Relaxed surfaces of TaMgN2 (I41/amd)

Miller indices refer to the conventional cell with roughly a = 4.3 Å, c = 8.8 Å. A slab's termination, or an adsorbate's site, needn't be the most stable one. Unless it was free, the lattice is the bulk crystal's, which may come from another functional.

A (001) slab (4 Mg, 8 N and 4 Ta atoms), relaxed in RPBE:
16
Lattice="4.3369 0 0 0 4.3369 0 0 0 21.6373" pbc="T T F"
N 2.168 0 7.413
N 0 2.168 7.427
Mg 2.168 2.168 7.411
Ta 0 0 7.629
N 0 0 9.704
Mg 2.168 0 9.705
Ta 0 2.168 9.676
N 2.168 2.168 9.697
Mg 0 0 11.932
N 2.168 0 11.933
N 0 2.168 11.94
Ta 2.168 2.168 11.961
Ta 2.168 0 14.009
N 0 0 14.225
Mg 0 2.168 14.226
N 2.168 2.168 14.21

A (001) slab with H added as an adsorbate (1 H, 8 Mg, 16 N and 8 Ta atoms), relaxed in RPBE with the first 16 atoms held:
33
Lattice="4.3369 4.3369 0 -4.3369 4.3369 0 0 0 21.6373" pbc="T T F"
Mg -2.168 2.168 6.161
N 0 2.168 6.177
Mg 2.168 2.168 6.161
N -2.168 4.337 6.163
N 2.168 4.337 6.163
N 0 6.505 6.177
Ta 0 0 6.379
Ta 0 4.337 6.379
N -2.168 2.168 8.447
Ta 0 2.168 8.426
N 2.168 2.168 8.447
Ta 0 6.505 8.426
N 0 0 8.454
Mg -2.168 4.337 8.455
N 0 4.337 8.454
Mg 2.168 4.337 8.455
N -2.156 4.337 10.641
N 0.001 2.165 10.69
Ta -2.171 2.26 10.72
Mg 0.005 4.337 10.712
N 2.164 4.338 10.724
Mg 4.322 4.337 10.722
Ta -2.171 6.415 10.721
N 0 6.51 10.69
Ta 2.07 4.339 12.754
N 0.087 4.338 12.939
N 2.172 2.215 12.958
N -4.29 4.337 12.992
Ta -2.299 4.338 12.959
N 2.172 6.458 12.955
Mg -0.019 2.187 13.071
Mg -0.02 6.488 13.071
H -2.046 4.332 14.761

A (001) slab with S added as an adsorbate (8 Mg, 16 N, 1 S and 8 Ta atoms), relaxed in RPBE with the first 16 atoms held:
33
Lattice="4.3369 4.3369 0 -4.3369 4.3369 0 0 0 21.6373" pbc="T T F"
Mg -2.168 2.168 6.161
N 0 2.168 6.177
Mg 2.168 2.168 6.161
N -2.168 4.337 6.163
N 2.168 4.337 6.163
N 0 6.505 6.177
Ta 0 0 6.379
Ta 0 4.337 6.379
N -2.168 2.168 8.447
Ta 0 2.168 8.426
N 2.168 2.168 8.447
Ta 0 6.505 8.426
N 0 0 8.454
Mg -2.168 4.337 8.455
N 0 4.337 8.454
Mg 2.168 4.337 8.455
N 0.001 2.169 10.679
Ta -2.165 2.259 10.653
N -2.169 4.337 10.675
N 2.167 4.337 10.739
Ta -2.165 6.415 10.653
N 0.001 6.505 10.679
Mg -4.325 4.337 10.772
Mg -0.009 4.337 10.771
Ta 2.188 4.337 12.762
N 2.168 2.171 12.866
N 2.168 6.502 12.866
N 0.05 4.337 12.999
N 4.252 4.337 12.991
Mg 0.008 2.161 13.056
Mg 0.008 6.513 13.056
Ta -2.12 4.337 13.31
S -2.161 4.337 15.513

A (001) slab (8 Mg, 16 N and 8 Ta atoms), relaxed in RPBE with the first 16 atoms held:
32
Lattice="4.3369 4.3369 0 -4.3369 4.3369 0 0 0 21.6373" pbc="T T F"
Mg -2.168 2.168 6.161
N 0 2.168 6.177
Mg 2.168 2.168 6.161
N -2.168 4.337 6.163
N 2.168 4.337 6.163
N 0 6.505 6.177
Ta 0 0 6.379
Ta 0 4.337 6.379
N -2.168 2.168 8.447
Ta 0 2.168 8.426
N 2.168 2.168 8.447
Ta 0 6.505 8.426
N 0 0 8.454
Mg -2.168 4.337 8.455
N 0 4.337 8.454
Mg 2.168 4.337 8.455
Mg 0 0 10.687
N -0.002 2.168 10.695
Ta 2.166 2.168 10.718
N -2.17 4.337 10.688
Mg 0 4.337 10.685
N 2.167 4.337 10.687
N -0.002 6.505 10.695
Ta 2.166 6.505 10.718
Ta -2.152 4.337 12.762
Ta 2.185 4.337 12.762
Mg -0.003 2.168 12.985
N 2.162 2.168 12.971
N -0.021 4.337 12.973
N 4.315 4.337 12.975
Mg -0.003 6.506 12.985
N 2.162 6.505 12.971
